Relaxed structures: P-3m1 SiTe2(0001) on Fm-3m Li2Se(111)

9 cells of SiTe2(0001) on 7 of Li2Se(111), with [2-1-10] along [2-31]; the film is strained by −1.9% and −1.9% in the plane and +2.1% along its normal. The learned potential PET-MAD placed the film on the substrate, for up to three pairs of terminations. DFT then relaxed up to 6 Å on each side of the interface, with the rest of the substrate held and the rest of the film rigid, and the same atoms of each slab alone.

The interface (84 Li, 42 Se, 18 Si and 36 Te atoms), relaxed in r2SCAN+rVV10:
180
Lattice="-2.105 10.9381 0 -8.4201 -7.292 0 0 0 44.8" pbc="T T F"
Li -8.418 -7.291 6.646
Li -6.313 -3.645 6.646
Li -8.418 0.001 6.646
Li -4.208 0.001 6.646
Li -6.313 3.648 6.646
Li -2.103 3.647 6.646
Li -4.208 7.294 6.646
Se -8.419 -2.431 7.319
Se -4.209 -2.431 7.319
Se -6.314 1.215 7.319
Se -2.104 1.215 7.319
Se -8.419 4.861 7.319
Se -4.209 4.861 7.319
Se -2.104 8.507 7.319
Li -8.416 -4.857 8.216
Li -6.311 -1.211 8.216
Li -2.101 -1.211 8.216
Li -8.416 2.435 8.216
Li -4.206 2.435 8.216
Li -6.311 6.081 8.216
Li -2.101 6.081 8.216
Li -8.421 -2.432 9.908
Li -4.211 -2.433 9.908
Li -6.316 1.214 9.908
Li -2.106 1.214 9.908
Li -8.421 4.86 9.908
Li -4.211 4.86 9.908
Li -2.106 8.506 9.908
Se -8.423 -4.862 10.779
Se -6.318 -1.216 10.779
Se -2.108 -1.216 10.779
Se -8.423 2.43 10.779
Se -4.213 2.43 10.779
Se -6.318 6.076 10.779
Se -2.108 6.076 10.779
Li -6.315 -3.646 11.621
Li -8.42 0 11.621
Li -4.21 0 11.621
Li 0 0 11.621
Li -6.315 3.646 11.621
Li -2.105 3.646 11.621
Li -4.21 7.292 11.621
Li -8.42 -4.861 13.339
Li -6.315 -1.215 13.339
Li -2.105 -1.215 13.339
Li -8.42 2.431 13.339
Li -4.21 2.431 13.339
Li -6.315 6.077 13.339
Li -2.105 6.077 13.339
Se -6.315 -3.646 14.199
Se -8.42 0 14.199
Se -4.21 0 14.199
Se 0 0 14.199
Se -6.315 3.646 14.199
Se -2.105 3.646 14.199
Se -4.21 7.292 14.199
Li -8.42 -2.431 15.058
Li -4.21 -2.431 15.058
Li -6.315 1.215 15.058
Li -2.105 1.215 15.058
Li -8.42 4.861 15.058
Li -4.21 4.861 15.058
Li -2.105 8.507 15.058
Li -6.315 -3.646 16.777
Li -8.42 0 16.777
Li -4.21 0 16.777
Li 0 0 16.777
Li -6.315 3.646 16.777
Li -2.105 3.646 16.777
Li -4.21 7.292 16.777
Se -8.42 -2.431 17.636
Se -4.21 -2.431 17.636
Se -6.315 1.215 17.636
Se -2.105 1.215 17.636
Se -8.42 4.861 17.636
Se -4.21 4.861 17.636
Se -2.105 8.507 17.636
Li -8.42 -4.861 18.496
Li -6.315 -1.215 18.496
Li -2.105 -1.215 18.496
Li -8.42 2.431 18.496
Li -4.21 2.431 18.496
Li -6.315 6.077 18.496
Li -2.105 6.077 18.496
Li -8.42 -2.431 20.214
Li -4.21 -2.431 20.214
Li -6.315 1.215 20.214
Li -2.105 1.215 20.214
Li -8.42 4.861 20.214
Li -4.21 4.861 20.214
Li -2.105 8.507 20.214
Se -8.419 -4.862 21.072
Se -6.315 -1.216 21.071
Se -2.108 -1.217 21.072
Se -8.421 2.433 21.07
Se -4.211 2.432 21.073
Se -6.317 6.077 21.07
Se -2.106 6.076 21.07
Li -6.314 -3.646 21.945
Li -8.42 0.001 21.933
Li -4.212 0.004 21.943
Li -0.006 -0.001 21.941
Li -6.317 3.65 21.944
Li -2.103 3.644 21.943
Li -4.214 7.288 21.943
Li -8.415 -4.866 23.642
Li -6.311 -1.217 23.64
Li -2.118 -1.222 23.642
Li -8.424 2.438 23.639
Li -4.211 2.44 23.644
Li -6.317 6.078 23.643
Li -2.111 6.071 23.638
Se -6.309 -3.649 24.541
Se -8.42 0.003 24.513
Se -4.214 0.007 24.538
Se -0.013 -0.005 24.532
Se -2.097 3.642 24.535
Se -6.32 3.658 24.54
Se -4.221 7.281 24.534
Li -2.109 1.215 25.249
Li -8.414 -2.436 25.26
Li -4.215 -2.428 25.29
Li -6.315 1.228 25.262
Li -8.429 4.858 25.285
Li -4.205 4.859 25.287
Li -2.121 8.502 25.254
Te -7.872 -3.651 28.25
Te -5.03 -1.263 28.243
Te -2.953 4.852 28.249
Te -6.431 6.049 28.227
Te -8.55 -0.042 28.295
Te -2.206 1.19 28.254
Te -5.728 2.351 28.252
Te -9.201 3.606 28.256
Te -3.587 8.5 28.26
Si -5.719 -3.249 29.849
Si -8.517 -5.689 29.862
Si -9.221 -2.036 29.921
Si -2.923 -0.818 29.868
Si -6.438 0.403 29.921
Si -9.937 1.605 29.928
Si -3.612 2.825 29.863
Si -7.121 4.04 29.86
Si -4.315 6.471 29.863
Te -6.408 -5.242 31.479
Te -3.593 -2.834 31.483
Te -7.094 -1.626 31.524
Te -0.815 -0.375 31.501
Te -4.301 0.82 31.499
Te -7.823 2.055 31.528
Te -1.514 3.239 31.497
Te -5.021 4.459 31.484
Te -2.226 6.883 31.533
Te -7.812 -3.618 35.065
Te -5.006 -1.187 35.065
Te -8.514 0.028 35.065
Te -2.199 1.243 35.065
Te -5.707 2.459 35.065
Te -9.216 3.674 35.065
Te -2.901 4.889 35.065
Te -6.409 6.105 35.065
Te -3.602 8.535 35.065
Si -8.512 -5.645 36.715
Si -5.706 -3.214 36.715
Si -9.214 -1.999 36.715
Si -2.899 -0.783 36.715
Si -6.407 0.432 36.715
Si -9.916 1.647 36.715
Si -3.601 2.863 36.715
Si -7.109 4.078 36.715
Si -4.302 6.509 36.715
Te -6.405 -5.24 38.349
Te -3.598 -2.809 38.349
Te -7.106 -1.594 38.349
Te -0.791 -0.379 38.349
Te -4.3 0.836 38.349
Te -7.808 2.052 38.349
Te -1.493 3.267 38.349
Te -5.001 4.483 38.349
Te -2.195 6.913 38.349

The strained slab of P-3m1 SiTe2(0001) alone (18 Si and 36 Te atoms), relaxed in r2SCAN+rVV10:
54
Lattice="-2.105 10.9381 0 -8.4201 -7.292 0 0 0 23.04" pbc="T T F"
Te -7.839 -3.688 6.466
Te -5.033 -1.257 6.465
Te -8.541 -0.042 6.466
Te -2.227 1.173 6.467
Te -5.735 2.389 6.466
Te -9.243 3.604 6.467
Te -2.928 4.819 6.468
Te -6.437 6.035 6.466
Te -3.63 8.466 6.468
Si -8.534 -5.692 8.087
Si -5.726 -3.261 8.087
Si -9.235 -2.046 8.087
Si -2.922 -0.831 8.088
Si -6.428 0.385 8.087
Si -9.936 1.6 8.087
Si -3.623 2.815 8.088
Si -7.13 4.031 8.087
Si -4.325 6.461 8.088
Te -6.422 -5.269 9.71
Te -3.616 -2.838 9.712
Te -7.124 -1.623 9.712
Te -0.809 -0.408 9.71
Te -4.318 0.807 9.713
Te -7.825 2.023 9.711
Te -1.511 3.238 9.711
Te -5.019 4.453 9.713
Te -2.213 6.884 9.71
Te -7.832 -3.668 13.212
Te -5.025 -1.237 13.212
Te -8.534 -0.022 13.212
Te -2.219 1.194 13.212
Te -5.727 2.409 13.212
Te -9.235 3.624 13.212
Te -2.92 4.84 13.212
Te -6.429 6.055 13.212
Te -3.622 8.486 13.212
Si -8.532 -5.694 14.862
Si -5.725 -3.264 14.862
Si -9.233 -2.048 14.862
Si -2.918 -0.833 14.862
Si -6.427 0.382 14.862
Si -9.935 1.598 14.862
Si -3.62 2.813 14.862
Si -7.128 4.028 14.862
Si -4.322 6.459 14.862
Te -6.424 -5.29 16.496
Te -3.618 -2.859 16.496
Te -7.126 -1.644 16.496
Te -0.811 -0.428 16.496
Te -4.319 0.787 16.496
Te -7.828 2.002 16.496
Te -1.513 3.218 16.496
Te -5.021 4.433 16.496
Te -2.214 6.864 16.496
